Relaxed structures: I4/mmm OsAl2(001) on I-42m Cu2CdSnTe4(001)

4 cells of OsAl2(001) on 1 of Cu2CdSnTe4(001), with [100] along [100]; the film is strained by −1.3% and −1.3% in the plane and +1.4% along its normal. The learned potential PET-MAD placed the film on the substrate, for up to three pairs of terminations. DFT then relaxed up to 6 Å on each side of the interface, with the rest of the substrate held and the rest of the film rigid, and the same atoms of each slab alone.

The interface (48 Al, 4 Cd, 8 Cu, 24 Os, 4 Sn and 16 Te atoms), relaxed in r2SCAN+rVV10:
104
Lattice="6.2137 0 0 0 6.2137 0 0 0 61.44" pbc="T T F"
Cu 3.115 0.028 6.511
Te 4.884 1.679 6.504
Te 1.371 4.562 6.505
Cd 3.104 3.095 8.213
Sn 6.209 6.207 8.284
Te 1.55 1.54 10.021
Te 4.655 4.668 10.02
Cu 3.107 0 11.348
Cu 0 3.107 11.348
Te 4.648 1.566 12.681
Te 1.566 4.648 12.681
Cd 0 0 14.435
Sn 3.107 3.107 14.435
Te 1.566 1.566 16.189
Te 4.648 4.648 16.189
Cu 3.107 0 17.523
Cu 0 3.107 17.523
Te 4.673 1.541 18.857
Te 1.541 4.673 18.857
Sn 0 0 20.61
Cd 3.107 3.107 20.61
Te 1.541 1.541 22.364
Te 4.673 4.673 22.364
Cu 3.107 0 23.698
Cu 0 3.107 23.698
Te 4.661 1.555 24.998
Te 1.622 4.583 25.074
Cd 6.142 6.059 26.702
Sn 3.083 2.976 26.928
Te 4.193 5.085 28.542
Te 0.973 1.807 28.558
Cu 5.808 3.427 29.918
Al 1.318 1.719 31.241
Al 4.424 1.727 31.282
Al 1.299 4.828 31.295
Al 4.362 4.881 31.28
Os 2.852 0.18 32.691
Os 5.971 0.174 32.703
Os 2.853 3.281 32.685
Os 5.96 3.288 32.691
Al 1.297 1.738 33.974
Al 4.412 1.733 33.977
Al 1.305 4.828 33.984
Al 4.407 4.834 33.979
Al 2.855 0.176 35.475
Al 5.965 0.173 35.476
Al 2.856 3.279 35.479
Al 5.963 3.281 35.476
Os 1.303 1.727 36.829
Os 4.41 1.727 36.829
Os 1.303 4.834 36.829
Os 4.41 4.834 36.829
Al 2.856 0.174 38.178
Al 5.963 0.174 38.178
Al 2.856 3.281 38.178
Al 5.963 3.281 38.178
Al 1.303 1.728 39.682
Al 4.41 1.728 39.682
Al 1.303 4.835 39.682
Al 4.41 4.835 39.682
Os 2.856 0.174 41.031
Os 5.963 0.174 41.031
Os 2.856 3.281 41.031
Os 5.963 3.281 41.031
Al 1.303 1.728 42.38
Al 4.41 1.728 42.38
Al 1.303 4.834 42.38
Al 4.41 4.834 42.38
Al 2.856 0.174 43.884
Al 5.963 0.174 43.884
Al 2.856 3.281 43.884
Al 5.963 3.281 43.884
Os 1.303 1.727 45.232
Os 4.41 1.727 45.232
Os 1.303 4.834 45.232
Os 4.41 4.834 45.232
Al 2.856 0.174 46.581
Al 5.963 0.174 46.581
Al 2.856 3.281 46.581
Al 5.963 3.281 46.581
Al 1.303 1.728 48.085
Al 4.41 1.728 48.085
Al 1.303 4.835 48.085
Al 4.41 4.835 48.085
Os 2.856 0.174 49.434
Os 5.963 0.174 49.434
Os 2.856 3.281 49.434
Os 5.963 3.281 49.434
Al 1.305 1.728 50.748
Al 4.411 1.728 50.748
Al 1.305 4.835 50.748
Al 4.411 4.835 50.748
Al 2.861 0.175 52.263
Al 5.968 0.175 52.263
Al 2.861 3.282 52.263
Al 5.968 3.282 52.263
Os 1.309 1.729 53.587
Os 4.416 1.729 53.587
Os 1.309 4.835 53.587
Os 4.416 4.835 53.587
Al 2.863 0.177 54.93
Al 5.97 0.177 54.93
Al 2.863 3.284 54.93
Al 5.97 3.284 54.93

The strained slab of I4/mmm OsAl2(001) alone (48 Al and 24 Os atoms), relaxed in r2SCAN+rVV10:
72
Lattice="6.2137 0 0 0 6.2137 0 0 0 38.4" pbc="T T F"
Al 1.289 1.709 7.381
Al 4.396 1.709 7.381
Al 1.289 4.816 7.381
Al 4.396 4.816 7.381
Os 2.842 0.156 8.741
Os 5.949 0.156 8.741
Os 2.842 3.263 8.741
Os 5.949 3.263 8.741
Al 1.289 1.709 10.057
Al 4.395 1.709 10.057
Al 1.289 4.816 10.057
Al 4.395 4.816 10.057
Al 2.842 0.156 11.552
Al 5.949 0.156 11.552
Al 2.842 3.263 11.552
Al 5.949 3.263 11.552
Os 1.289 1.709 12.894
Os 4.396 1.709 12.894
Os 1.289 4.816 12.894
Os 4.396 4.816 12.894
Al 2.842 0.156 14.243
Al 5.949 0.156 14.243
Al 2.842 3.263 14.243
Al 5.949 3.263 14.243
Al 1.289 1.71 15.747
Al 4.396 1.71 15.747
Al 1.289 4.816 15.747
Al 4.396 4.816 15.747
Os 2.842 0.156 17.096
Os 5.949 0.156 17.096
Os 2.842 3.263 17.096
Os 5.949 3.263 17.096
Al 1.289 1.709 18.445
Al 4.396 1.709 18.445
Al 1.289 4.816 18.445
Al 4.396 4.816 18.445
Al 2.842 0.156 19.949
Al 5.949 0.156 19.949
Al 2.842 3.263 19.949
Al 5.949 3.263 19.949
Os 1.289 1.709 21.297
Os 4.396 1.709 21.297
Os 1.289 4.816 21.297
Os 4.396 4.816 21.297
Al 2.842 0.156 22.646
Al 5.949 0.156 22.646
Al 2.842 3.263 22.646
Al 5.949 3.263 22.646
Al 1.289 1.71 24.151
Al 4.396 1.71 24.151
Al 1.289 4.816 24.151
Al 4.396 4.816 24.151
Os 2.842 0.156 25.499
Os 5.949 0.156 25.499
Os 2.842 3.263 25.499
Os 5.949 3.263 25.499
Al 1.291 1.71 26.813
Al 4.398 1.71 26.813
Al 1.291 4.817 26.813
Al 4.398 4.817 26.813
Al 2.847 0.157 28.328
Al 5.954 0.157 28.328
Al 2.847 3.264 28.328
Al 5.954 3.264 28.328
Os 1.295 1.71 29.652
Os 4.402 1.71 29.652
Os 1.295 4.817 29.652
Os 4.402 4.817 29.652
Al 2.85 0.159 30.995
Al 5.956 0.159 30.995
Al 2.85 3.265 30.995
Al 5.956 3.265 30.995
